Relaxed structures from a DFT study of Tl on Ge's site at the I3 (T2) stacking fault on (0001) in Ge (P63/mmc)

They can include metastable forms, forms that only their symmetry keeps from distorting, and reference structures, such as a clean host or a free molecule. Many lattices were held, and may come from another functional. Learned potentials proposed many of the starting structures, and made any amorphous part.

A periodic cell with the fault and a point defect at one site (191 Ge and 1 Tl atoms, charge -1), relaxed in r2SCAN:
192
Lattice="11.9986 -6.9274 0 0 13.8548 0 0 0 26.3789" pbc="T T T"
Ge 5.999 -3.462 0.023
Ge 10.001 -3.463 0.023
Ge 0 0 0.023
Ge 4 0.001 0.024
Ge 8 0 0.023
Ge 2 3.464 0.024
Ge 6 3.464 0.024
Ge 9.998 3.465 0.023
Ge 0.001 6.926 0.023
Ge 4 6.928 0.023
Ge 7.999 6.927 0.023
Ge 2.001 10.393 0.023
Ge 5.998 -3.461 2.49
Ge 10.002 -3.463 2.49
Ge 0.001 0.001 2.494
Ge 4 0.002 2.495
Ge 8 0.001 2.494
Ge 2.001 3.464 2.495
Ge 5.999 3.464 2.495
Ge 9.997 3.465 2.49
Ge 0.002 6.926 2.49
Ge 4 6.928 2.494
Ge 7.999 6.926 2.49
Ge 2.002 10.394 2.49
Ge 9.995 -5.772 3.32
Ge 3.999 -2.308 3.327
Ge 8 -2.312 3.319
Ge 1.999 1.155 3.33
Ge 5.999 1.155 3.329
Ge 10.002 1.155 3.319
Ge 0.001 4.617 3.327
Ge 3.999 4.618 3.329
Ge 7.998 4.618 3.327
Ge 11.997 4.615 3.32
Ge 1.997 8.085 3.319
Ge 6.001 8.085 3.319
Ge 4 -2.306 5.798
Ge 8.003 -2.316 5.786
Ge 1.997 1.153 5.802
Ge 6.002 1.153 5.801
Ge 10.006 1.155 5.786
Ge 0.003 4.617 5.798
Ge 4 4.621 5.801
Ge 7.996 4.617 5.797
Ge 11.995 4.612 5.787
Ge 1.996 8.088 5.787
Ge 6.003 8.088 5.786
Ge 9.992 8.082 5.787
Ge 6.002 -3.46 6.627
Ge 10.002 -3.466 6.628
Ge 4.001 0.001 6.638
Ge 8.014 -0.008 6.606
Ge 2.001 3.464 6.638
Ge 6 3.464 6.637
Ge 9.997 3.461 6.627
Ge 0.005 6.928 6.627
Ge 4.001 6.944 6.607
Ge 7.996 6.927 6.627
Ge 11.986 6.92 6.607
Ge 1.999 10.395 6.628
Ge 6.002 -3.459 9.103
Ge 10.001 -3.469 9.103
Ge 3.999 0.006 9.115
Ge 8.015 -0.009 9.07
Ge 2.005 3.46 9.114
Ge 5.993 3.46 9.114
Ge 9.996 3.459 9.103
Ge 0.005 6.927 9.103
Ge 4 6.946 9.07
Ge 7.994 6.927 9.103
Ge 11.982 6.918 9.07
Ge 1.997 10.395 9.103
Ge 3.998 -2.307 9.933
Ge 8.005 -2.309 9.928
Ge 1.966 1.135 9.914
Ge 6.032 1.135 9.913
Ge 10.001 1.148 9.927
Ge 0.002 4.616 9.932
Ge 7.995 4.616 9.932
Ge 11.991 4.618 9.928
Ge 3.998 4.656 9.913
Ge 2.002 8.087 9.928
Ge 5.995 8.087 9.927
Ge 9.995 8.075 9.927
Ge 1.902 1.098 12.343
Ge 6.1 1.097 12.342
Ge 4 4.732 12.342
Ge 4 -2.292 12.389
Ge 8.023 -2.331 12.384
Ge 10.032 1.146 12.383
Ge 0.015 4.609 12.389
Ge 7.984 4.609 12.389
Ge 11.975 4.595 12.384
Ge 1.993 8.113 12.384
Ge 6.008 8.114 12.383
Ge 9.968 8.073 12.383
Ge 7.999 -4.619 13.207
Ge 11.963 -4.643 13.192
Ge 6.037 -1.174 13.193
Ge 10.01 -1.161 13.201
Tl 4.001 2.309 13.229
Ge 8.035 2.285 13.193
Ge 2.002 5.814 13.193
Ge 5.996 5.815 13.193
Ge 9.986 5.765 13.201
Ge 0 9.236 13.207
Ge 4 9.249 13.201
Ge 1.961 12.681 13.193
Ge 7.999 -4.619 15.686
Ge 10.001 -1.157 15.68
Ge 1.997 -1.143 15.677
Ge 6.001 -1.143 15.677
Ge 0.009 2.301 15.677
Ge 7.99 2.301 15.677
Ge 2.011 5.768 15.677
Ge 5.988 5.768 15.677
Ge 9.996 5.771 15.68
Ge 0 9.236 15.686
Ge 3.999 9.239 15.68
Ge 3.999 2.309 15.824
Ge 10.004 -5.773 16.508
Ge 4 -2.303 16.501
Ge 7.996 -2.305 16.508
Ge 9.994 1.155 16.508
Ge 0.005 4.615 16.501
Ge 7.994 4.615 16.501
Ge 2.002 8.077 16.508
Ge 5.998 8.077 16.508
Ge 0.003 11.55 16.508
Ge 1.996 1.152 16.557
Ge 6.004 1.152 16.558
Ge 4 4.623 16.558
Ge 3.999 -2.306 18.958
Ge 8.002 -2.309 18.963
Ge 1.976 1.141 18.995
Ge 6.021 1.141 18.996
Ge 9.999 1.15 18.963
Ge 0.003 4.615 18.957
Ge 3.999 4.644 18.996
Ge 7.994 4.615 18.958
Ge 11.994 4.618 18.963
Ge 2.002 8.084 18.963
Ge 5.996 8.084 18.964
Ge 9.997 8.077 18.963
Ge 6 -3.461 19.788
Ge 10.001 -3.467 19.788
Ge 3.999 0.001 19.796
Ge 8.014 -0.009 19.817
Ge 2.001 3.463 19.795
Ge 5.998 3.462 19.796
Ge 9.996 3.461 19.788
Ge 0.003 6.926 19.788
Ge 3.999 6.944 19.817
Ge 7.996 6.926 19.788
Ge 11.984 6.918 19.817
Ge 1.999 10.394 19.788
Ge 6 -3.462 22.264
Ge 10.001 -3.465 22.263
Ge 4 -0.002 22.268
Ge 8.009 -0.005 22.283
Ge 1.999 3.465 22.268
Ge 6.002 3.465 22.268
Ge 9.998 3.463 22.263
Ge 0.003 6.927 22.264
Ge 4 6.938 22.283
Ge 7.998 6.927 22.263
Ge 11.991 6.923 22.282
Ge 2 10.393 22.264
Ge 3.999 -2.31 23.099
Ge 8.001 -2.314 23.103
Ge 1.998 1.154 23.099
Ge 6.001 1.153 23.099
Ge 10.004 1.155 23.103
Ge -0.001 4.618 23.099
Ge 3.999 4.62 23.099
Ge 7.999 4.618 23.099
Ge 11.997 4.613 23.103
Ge 1.996 8.086 23.103
Ge 6.003 8.086 23.103
Ge 9.994 8.083 23.103
Ge 9.997 -5.772 25.572
Ge 3.999 -2.309 25.568
Ge 7.999 -2.311 25.572
Ge 2 1.155 25.57
Ge 5.999 1.155 25.57
Ge 10 1.155 25.572
Ge 0 4.618 25.568
Ge 3.999 4.618 25.57
Ge 7.998 4.618 25.568
Ge 1.998 8.083 25.572
Ge 6.001 8.083 25.572
Ge -0.001 11.544 25.572

A periodic cell with the fault and a point defect at one site (191 Ge and 1 Tl atoms, charge -1), relaxed in r2SCAN:
192
Lattice="11.9986 -6.9274 0 0 13.8548 0 0 0 26.3789" pbc="T T T"
Ge 6.002 -3.464 0.021
Ge 10 -3.463 0.017
Ge 0.002 0 0.023
Ge 4.001 0 0.023
Ge 8.001 0 0.021
Ge 2.002 3.463 0.023
Ge 6.001 3.464 0.017
Ge 10 3.464 0.021
Ge 0.002 6.928 0.021
Ge 4.001 6.928 0.021
Ge 8 6.927 0.021
Ge 2.001 10.391 0.017
Ge 6.003 -3.465 2.491
Ge 9.998 -3.462 2.485
Ge 0.002 0 2.494
Ge 4 0 2.494
Ge 8.003 -0.001 2.49
Ge 2.001 3.463 2.494
Ge 6.004 3.465 2.485
Ge 9.998 3.462 2.49
Ge 0.001 6.93 2.49
Ge 4.001 6.93 2.49
Ge 7.998 6.926 2.49
Ge 2.001 10.388 2.485
Ge 9.995 -5.77 3.315
Ge 8 -2.309 3.326
Ge 11.994 -2.307 3.315
Ge 2 1.154 3.332
Ge 6.004 1.157 3.315
Ge 9.999 1.154 3.327
Ge 4.005 4.62 3.315
Ge 8 4.618 3.326
Ge 2.001 8.082 3.326
Ge 6 8.081 3.327
Ge 0.001 11.54 3.315
Ge 4 11.54 3.315
Ge 8 -2.31 5.798
Ge 11.992 -2.304 5.781
Ge 2 1.155 5.805
Ge 6.008 1.157 5.781
Ge 9.999 1.154 5.8
Ge 4.007 4.624 5.781
Ge 7.999 4.617 5.798
Ge 2 8.083 5.798
Ge 6 8.081 5.8
Ge 9.991 8.085 5.781
Ge -0.001 11.537 5.781
Ge 4.001 11.536 5.781
Ge 6 -3.464 6.63
Ge 10.002 -3.464 6.629
Ge 4.021 -0.011 6.6
Ge 8 0 6.63
Ge 2.001 3.487 6.6
Ge 5.999 3.463 6.628
Ge 10 3.464 6.63
Ge 0.001 6.927 6.629
Ge 4.001 6.927 6.63
Ge 8.001 6.928 6.63
Ge 11.981 6.917 6.6
Ge 2.001 10.393 6.629
Ge 5.992 -3.461 9.106
Ge 9.998 -3.464 9.106
Ge 4.003 -0.003 9.061
Ge 7.992 0.004 9.107
Ge 1.999 3.468 9.061
Ge 5.999 3.463 9.106
Ge 10.006 3.467 9.107
Ge -0.001 6.919 9.106
Ge 4 6.919 9.107
Ge 8.006 6.931 9.107
Ge 11.995 6.925 9.061
Ge 2 10.39 9.106
Ge 1.998 1.154 9.803
Ge 10.008 -5.773 9.936
Ge 3.993 -2.302 9.936
Ge 7.995 -2.309 9.933
Ge 5.988 1.154 9.936
Ge 9.998 1.154 9.926
Ge 0.004 4.609 9.936
Ge 3.994 4.608 9.936
Ge 8.001 4.619 9.932
Ge 1.999 8.077 9.932
Ge 5.999 8.081 9.927
Ge 0.004 11.553 9.936
Ge 9.965 -5.751 12.397
Ge 7.988 -2.304 12.39
Ge 11.964 -2.291 12.397
Tl 2 1.154 12.38
Ge 6.034 1.176 12.397
Ge 9.999 1.154 12.379
Ge 4.035 4.637 12.397
Ge 8.011 4.625 12.389
Ge 1.999 8.069 12.39
Ge 5.999 8.082 12.379
Ge 0.002 11.505 12.396
Ge 3.999 11.506 12.397
Ge 5.984 -1.146 13.205
Ge 9.977 -1.132 13.202
Ge 8.03 2.315 13.202
Ge 11.987 2.278 13.203
Ge 2 5.756 13.205
Ge 6.02 5.797 13.202
Ge 10.014 5.781 13.205
Ge 4.008 9.206 13.202
Ge 7.966 9.241 13.203
Ge 11.894 -4.559 13.255
Ge 4.102 2.368 13.255
Ge 1.999 12.58 13.254
Ge 11.967 -4.601 15.706
Ge 5.994 -1.152 15.687
Ge 9.996 -1.152 15.683
Ge 4.03 2.326 15.707
Ge 8.003 2.309 15.683
Ge 11.997 2.305 15.683
Ge 2 5.767 15.686
Ge 6.002 5.775 15.683
Ge 10.003 5.775 15.686
Ge 4.001 9.232 15.683
Ge 7.995 9.236 15.683
Ge 1.999 12.664 15.706
Ge 7.997 -2.308 16.51
Ge 11.995 -2.3 16.529
Ge 2 1.154 16.473
Ge 6.009 1.154 16.53
Ge 9.999 1.154 16.515
Ge 4.004 4.627 16.53
Ge 8.002 4.62 16.51
Ge 11.993 4.61 16.53
Ge 2 8.078 16.51
Ge 6 8.082 16.515
Ge 9.99 8.081 16.53
Ge 4.005 11.537 16.529
Ge 1.999 1.154 18.934
Ge 4.008 -2.315 18.976
Ge 7.999 -2.311 18.964
Ge 6.007 1.149 18.976
Ge 9.998 1.153 18.967
Ge 0 4.627 18.975
Ge 3.999 4.627 18.976
Ge 7.998 4.617 18.964
Ge 11.99 4.613 18.976
Ge 1.999 8.082 18.964
Ge 5.999 8.081 18.968
Ge 9.99 8.076 18.976
Ge 6.005 -3.467 19.801
Ge 10 -3.464 19.793
Ge 0.004 0.002 19.786
Ge 3.996 0.002 19.786
Ge 8.005 -0.004 19.801
Ge 2 3.459 19.786
Ge 5.999 3.463 19.793
Ge 9.993 3.461 19.801
Ge 0.001 6.933 19.801
Ge 3.999 6.933 19.801
Ge 7.994 6.923 19.801
Ge 2 10.391 19.793
Ge 6.004 -3.465 22.271
Ge 10 -3.463 22.266
Ge 0.003 0.001 22.261
Ge 4 0.001 22.261
Ge 8.003 -0.002 22.271
Ge 2.002 3.462 22.26
Ge 6.002 3.464 22.266
Ge 9.998 3.462 22.271
Ge 0.002 6.93 22.271
Ge 4.001 6.931 22.271
Ge 7.998 6.926 22.271
Ge 2.002 10.391 22.266
Ge 10 -5.774 23.096
Ge 4.001 -2.308 23.097
Ge 8.001 -2.31 23.102
Ge 2.001 1.154 23.097
Ge 5.999 1.153 23.096
Ge 10 1.154 23.103
Ge 0.002 4.618 23.096
Ge 3.999 4.618 23.096
Ge 7.999 4.617 23.101
Ge 2.001 8.083 23.101
Ge 6 8.082 23.103
Ge 0 11.546 23.096
Ge 10 -5.774 25.567
Ge 4.001 -2.309 25.567
Ge 8 -2.309 25.569
Ge 2.001 1.154 25.568
Ge 6 1.153 25.567
Ge 10 1.154 25.571
Ge 0.002 4.618 25.567
Ge 3.999 4.618 25.567
Ge 8 4.618 25.569
Ge 2.001 8.082 25.569
Ge 6 8.082 25.571
Ge 0 11.546 25.567

A periodic cell with the fault and a point defect at one site (191 Ge and 1 Tl atoms, charge -1), relaxed in r2SCAN:
192
Lattice="11.9986 -6.9274 0 0 13.8548 0 0 0 26.3789" pbc="T T T"
Ge 6.002 -3.464 0.02
Ge 9.998 -3.463 0.016
Ge 0.002 0.001 0.028
Ge 3.998 0 0.028
Ge 8 -0.001 0.02
Ge 2 3.462 0.028
Ge 6.001 3.464 0.017
Ge 9.998 3.463 0.02
Ge 0.002 6.929 0.02
Ge 4 6.928 0.02
Ge 7.999 6.926 0.02
Ge 2 10.389 0.016
Ge 6.004 -3.465 2.488
Ge 9.996 -3.461 2.484
Ge 0.004 0.002 2.501
Ge 3.998 0.001 2.5
Ge 8.003 -0.002 2.489
Ge 2.001 3.46 2.5
Ge 6.004 3.466 2.484
Ge 9.997 3.462 2.489
Ge 0.001 6.931 2.489
Ge 4 6.931 2.489
Ge 7.997 6.926 2.489
Ge 2.001 10.387 2.484
Ge 9.993 -5.77 3.313
Ge 7.999 -2.309 3.326
Ge 11.993 -2.306 3.313
Ge 6.006 1.158 3.313
Ge 9.999 1.154 3.324
Ge 4.006 4.621 3.313
Ge 7.999 4.618 3.327
Ge 2 8.081 3.326
Ge 5.999 8.082 3.323
Ge 0 11.538 3.313
Ge 4 11.538 3.313
Ge 2 1.154 3.354
Ge 8.002 -2.31 5.8
Ge 11.994 -2.302 5.779
Ge 2.001 1.154 5.834
Ge 6.01 1.157 5.779
Ge 10 1.155 5.795
Ge 4.007 4.626 5.779
Ge 7.998 4.618 5.8
Ge 11.995 4.609 5.779
Ge 2 8.084 5.799
Ge 6 8.082 5.795
Ge 9.99 8.083 5.779
Ge 4.003 11.536 5.779
Ge 6.002 -3.466 6.629
Ge 10.004 -3.466 6.626
Ge 4.032 -0.017 6.607
Ge 8.004 0.001 6.629
Ge 2.002 3.499 6.607
Ge 5.997 3.462 6.627
Ge 9.999 3.461 6.63
Ge 0 6.93 6.63
Ge 4.003 6.931 6.629
Ge 7.997 6.929 6.63
Ge 11.97 6.91 6.607
Ge 2.001 10.396 6.626
Ge 10.014 -3.473 9.105
Ge 4.107 -0.061 9.056
Ge 8.032 -0.006 9.107
Ge 11.989 0.029 9.107
Ge 9.978 3.44 9.107
Ge 5.985 3.455 9.106
Ge 2.001 3.586 9.056
Ge 7.968 6.921 9.107
Ge 11.895 6.867 9.056
Ge 4.011 6.959 9.106
Ge 2 10.408 9.105
Ge 6.021 10.368 9.107
Ge 4.033 -2.33 9.914
Ge 8.011 -2.316 9.92
Ge 6.035 1.134 9.914
Tl 2.002 1.155 9.924
Ge 9.999 1.155 9.932
Ge 7.987 4.611 9.921
Ge 11.963 4.598 9.914
Ge 0 4.657 9.914
Ge 3.999 4.659 9.914
Ge 2 8.094 9.92
Ge 5.999 8.082 9.931
Ge 9.964 8.061 9.914
Ge 10.01 -5.772 12.374
Ge 3.996 -2.3 12.374
Ge 8.004 -2.31 12.377
Ge 5.991 1.156 12.374
Ge 10 1.155 12.384
Ge 0.006 4.61 12.374
Ge 3.996 4.611 12.374
Ge 7.997 4.618 12.378
Ge 2.001 8.086 12.377
Ge 6.001 8.083 12.383
Ge 0.007 11.554 12.374
Ge 2.001 1.155 12.502
Ge 8.006 -4.622 13.204
Ge 11.996 -4.616 13.249
Ge 6 -1.154 13.203
Ge 10.006 -1.158 13.204
Ge 4.003 2.312 13.25
Ge 7.993 2.306 13.204
Ge 2 5.773 13.203
Ge 5.993 5.77 13.204
Ge 10 5.773 13.203
Ge 0 9.244 13.204
Ge 4 9.245 13.203
Ge 2 12.696 13.249
Ge 7.999 -4.618 15.683
Ge 11.981 -4.608 15.714
Ge 5.999 -1.154 15.683
Ge 9.999 -1.154 15.683
Ge 4.018 2.32 15.714
Ge 7.999 2.309 15.683
Ge 2 5.771 15.683
Ge 5.999 5.773 15.683
Ge 10 5.773 15.684
Ge 0 9.237 15.683
Ge 4 9.237 15.683
Ge 2 12.679 15.714
Ge 4.008 -2.314 16.527
Ge 8 -2.308 16.511
Ge 2.001 1.155 16.506
Ge 6.008 1.152 16.528
Ge 10 1.156 16.51
Ge 0 4.627 16.527
Ge 4.002 4.627 16.527
Ge 8 4.62 16.511
Ge 11.993 4.614 16.527
Ge 2.001 8.082 16.51
Ge 6 8.083 16.51
Ge 9.992 8.079 16.527
Ge 4.005 -2.312 18.974
Ge 7.999 -2.311 18.964
Ge 6.004 1.149 18.975
Ge 1.999 1.153 18.959
Ge 9.998 1.154 18.964
Ge 0 4.624 18.974
Ge 3.998 4.624 18.975
Ge 7.997 4.616 18.965
Ge 11.991 4.615 18.974
Ge 1.999 8.082 18.964
Ge 5.998 8.081 18.964
Ge 9.993 8.077 18.974
Ge 6.004 -3.466 19.798
Ge 9.999 -3.465 19.793
Ge 0.001 0 19.794
Ge 3.999 0 19.794
Ge 8.003 -0.003 19.798
Ge 2 3.462 19.794
Ge 5.998 3.463 19.794
Ge 9.995 3.461 19.798
Ge 0 6.932 19.798
Ge 3.999 6.932 19.798
Ge 7.995 6.925 19.798
Ge 2 10.391 19.793
Ge 6.002 -3.465 22.269
Ge 10 -3.465 22.266
Ge 0.001 0 22.267
Ge 3.999 0 22.267
Ge 8.001 -0.001 22.269
Ge 2 3.463 22.266
Ge 5.999 3.463 22.267
Ge 9.997 3.462 22.269
Ge 0 6.929 22.269
Ge 4 6.929 22.269
Ge 7.998 6.926 22.269
Ge 2 10.391 22.266
Ge 4 -2.309 23.099
Ge 8 -2.311 23.098
Ge 1.999 1.154 23.101
Ge 5.999 1.152 23.099
Ge 9.998 1.154 23.102
Ge 0 4.618 23.099
Ge 3.998 4.618 23.099
Ge 7.997 4.617 23.099
Ge 1.999 8.083 23.098
Ge 5.999 8.081 23.101
Ge 9.998 8.08 23.099
Ge -0.001 11.545 23.099
Ge 4 -2.309 25.569
Ge 7.999 -2.31 25.566
Ge 1.999 1.154 25.571
Ge 5.998 1.152 25.57
Ge 9.999 1.154 25.569
Ge 0.001 4.617 25.57
Ge 3.998 4.617 25.57
Ge 7.999 4.618 25.566
Ge 2 8.081 25.566
Ge 5.999 8.081 25.569
Ge 9.999 8.08 25.569
Ge -0.001 11.546 25.57

A periodic cell with the fault and a point defect at one site (191 Ge and 1 Tl atoms, charge -1), relaxed in r2SCAN:
192
Lattice="11.9986 -6.9274 0 0 13.8548 0 0 0 26.3789" pbc="T T T"
Ge 6 -3.463 0.026
Ge 10 -3.458 0.013
Ge 0.001 0.001 0.026
Ge 4.005 -0.003 0.013
Ge 8 0 0.023
Ge 2 3.47 0.013
Ge 6.001 3.465 0.026
Ge 9.995 3.462 0.013
Ge 0.001 6.927 0.026
Ge 4 6.928 0.024
Ge 7.996 6.925 0.013
Ge 2.006 10.389 0.013
Ge 5.997 -3.461 2.499
Ge 9.998 -3.454 2.479
Ge 0.001 0.001 2.498
Ge 4.009 -0.002 2.479
Ge 8 0.001 2.496
Ge 2.002 3.474 2.479
Ge 6.003 3.466 2.498
Ge 9.993 3.458 2.479
Ge 0.001 6.925 2.498
Ge 4 6.928 2.496
Ge 7.991 6.925 2.479
Ge 2.008 10.386 2.479
Ge 9.98 -5.762 3.294
Ge 3.995 -2.307 3.33
Ge 7.998 -2.309 3.327
Ge 2.019 1.166 3.294
Ge 6 1.155 3.327
Ge 9.998 1.154 3.327
Ge 0 4.613 3.33
Ge 4 4.619 3.327
Ge 8.003 4.621 3.33
Ge 2 8.081 3.327
Ge 5.998 8.082 3.327
Ge 0 11.524 3.294
Ge 9.996 -5.771 5.751
Ge 3.994 -2.306 5.807
Ge 8.004 -2.311 5.801
Ge 2.003 1.157 5.751
Ge 5.995 1.152 5.801
Ge 9.999 1.16 5.801
Ge 0 4.612 5.807
Ge 3.995 4.616 5.801
Ge 8.005 4.622 5.807
Ge 2 8.088 5.801
Ge 6.004 8.08 5.801
Ge 0 11.543 5.751
Ge 0.001 0.001 6.498
Ge 5.999 -3.462 6.629
Ge 9.998 -3.476 6.635
Ge 3.99 0.009 6.635
Ge 8 0.001 6.63
Ge 2.003 3.452 6.634
Ge 6.002 3.466 6.629
Ge 10.012 3.469 6.634
Ge 0.001 6.926 6.629
Ge 4.001 6.928 6.63
Ge 8.01 6.936 6.634
Ge 1.989 10.397 6.635
Ge 5.988 -3.458 9.106
Ge 9.962 -3.445 9.116
Tl 0 0 9.091
Ge 4.035 0.024 9.116
Ge 7.999 0 9.105
Ge 10.001 3.421 9.116
Ge 2.038 3.483 9.116
Ge 6.011 3.471 9.107
Ge 0 6.915 9.106
Ge 4 6.927 9.105
Ge 7.963 6.951 9.116
Ge 1.997 10.35 9.116
Ge 3.985 -2.301 9.919
Ge 7.975 -2.288 9.926
Ge 9.99 1.122 9.926
Ge 6.03 1.164 9.926
Ge 0 4.601 9.919
Ge 4.023 4.64 9.926
Ge 8.013 4.626 9.919
Ge 2.006 8.051 9.926
Ge 5.967 8.091 9.926
Ge 9.897 -5.715 9.968
Ge 2.1 1.212 9.969
Ge 11.997 4.501 9.969
Ge 9.966 -5.753 12.397
Ge 3.998 -2.307 12.376
Ge 7.993 -2.31 12.382
Ge 10.004 1.149 12.382
Ge 2.034 1.174 12.397
Ge 6.003 1.161 12.382
Ge 0.001 4.615 12.376
Ge 4.007 4.618 12.382
Ge 8.003 4.62 12.376
Ge 1.997 8.077 12.382
Ge 5.997 8.088 12.383
Ge 0.001 11.507 12.397
Ge 7.982 -4.609 13.242
Ge 1.995 -1.152 13.195
Ge 9.996 -1.16 13.206
Ge 5.997 -1.15 13.206
Ge 0 2.303 13.195
Ge 4.016 2.318 13.242
Ge 8.005 2.309 13.206
Ge 2.003 5.768 13.206
Ge 6.002 5.777 13.206
Ge 10.005 5.776 13.195
Ge 0 9.217 13.242
Ge 3.994 9.236 13.206
Ge 7.985 -4.61 15.708
Ge 1.999 -1.155 15.674
Ge 5.996 -1.152 15.684
Ge 9.998 -1.159 15.684
Ge 0 2.308 15.674
Ge 4.014 2.317 15.709
Ge 8.003 2.31 15.685
Ge 2.001 5.768 15.684
Ge 6.002 5.775 15.685
Ge 9.999 5.773 15.674
Ge 0 9.22 15.708
Ge 3.996 9.237 15.685
Ge 9.998 -5.772 16.507
Ge 3.997 -2.307 16.512
Ge 7.996 -2.302 16.522
Ge 9.995 1.148 16.522
Ge 2.003 1.156 16.507
Ge 6.008 1.154 16.522
Ge 0.001 4.614 16.512
Ge 4.004 4.626 16.522
Ge 8.003 4.62 16.512
Ge 2.005 8.075 16.522
Ge 5.992 8.081 16.522
Ge 0.001 11.543 16.507
Ge 9.999 -5.774 18.96
Ge 3.998 -2.309 18.964
Ge 7.998 -2.305 18.971
Ge 1.998 1.153 18.96
Ge 6.003 1.152 18.971
Ge 9.995 1.151 18.97
Ge -0.001 4.616 18.963
Ge 3.999 4.622 18.971
Ge 7.999 4.618 18.964
Ge 2.003 8.078 18.971
Ge 5.994 8.079 18.971
Ge -0.001 11.546 18.96
Ge 5.999 -3.464 19.791
Ge 9.998 -3.465 19.791
Ge 0 0 19.791
Ge 3.999 0.001 19.791
Ge 7.999 0 19.804
Ge 2.001 3.462 19.791
Ge 6 3.464 19.791
Ge 10 3.463 19.791
Ge 0 6.926 19.791
Ge 4 6.927 19.805
Ge 8 6.928 19.791
Ge 1.999 10.391 19.791
Ge 6 -3.463 22.263
Ge 9.999 -3.464 22.265
Ge 0.001 0 22.265
Ge 4 0.001 22.265
Ge 8 0 22.272
Ge 2.001 3.464 22.265
Ge 6 3.464 22.263
Ge 10 3.464 22.265
Ge 0.001 6.928 22.263
Ge 4 6.928 22.273
Ge 8 6.929 22.265
Ge 2 10.391 22.265
Ge 9.999 -5.773 23.099
Ge 4 -2.31 23.093
Ge 7.998 -2.31 23.098
Ge 2 1.154 23.099
Ge 5.999 1.156 23.098
Ge 10 1.154 23.098
Ge 0 4.619 23.093
Ge 4.001 4.617 23.098
Ge 7.998 4.618 23.093
Ge 1.998 8.081 23.098
Ge 5.999 8.083 23.099
Ge 0 11.546 23.099
Ge 9.999 -5.773 25.57
Ge 4.003 -2.311 25.561
Ge 7.996 -2.309 25.568
Ge 2 1.155 25.57
Ge 6.001 1.157 25.568
Ge 10 1.152 25.568
Ge 0 4.622 25.561
Ge 4.002 4.619 25.568
Ge 7.996 4.617 25.561
Ge 1.999 8.079 25.568
Ge 5.997 8.084 25.568
Ge 0 11.546 25.57
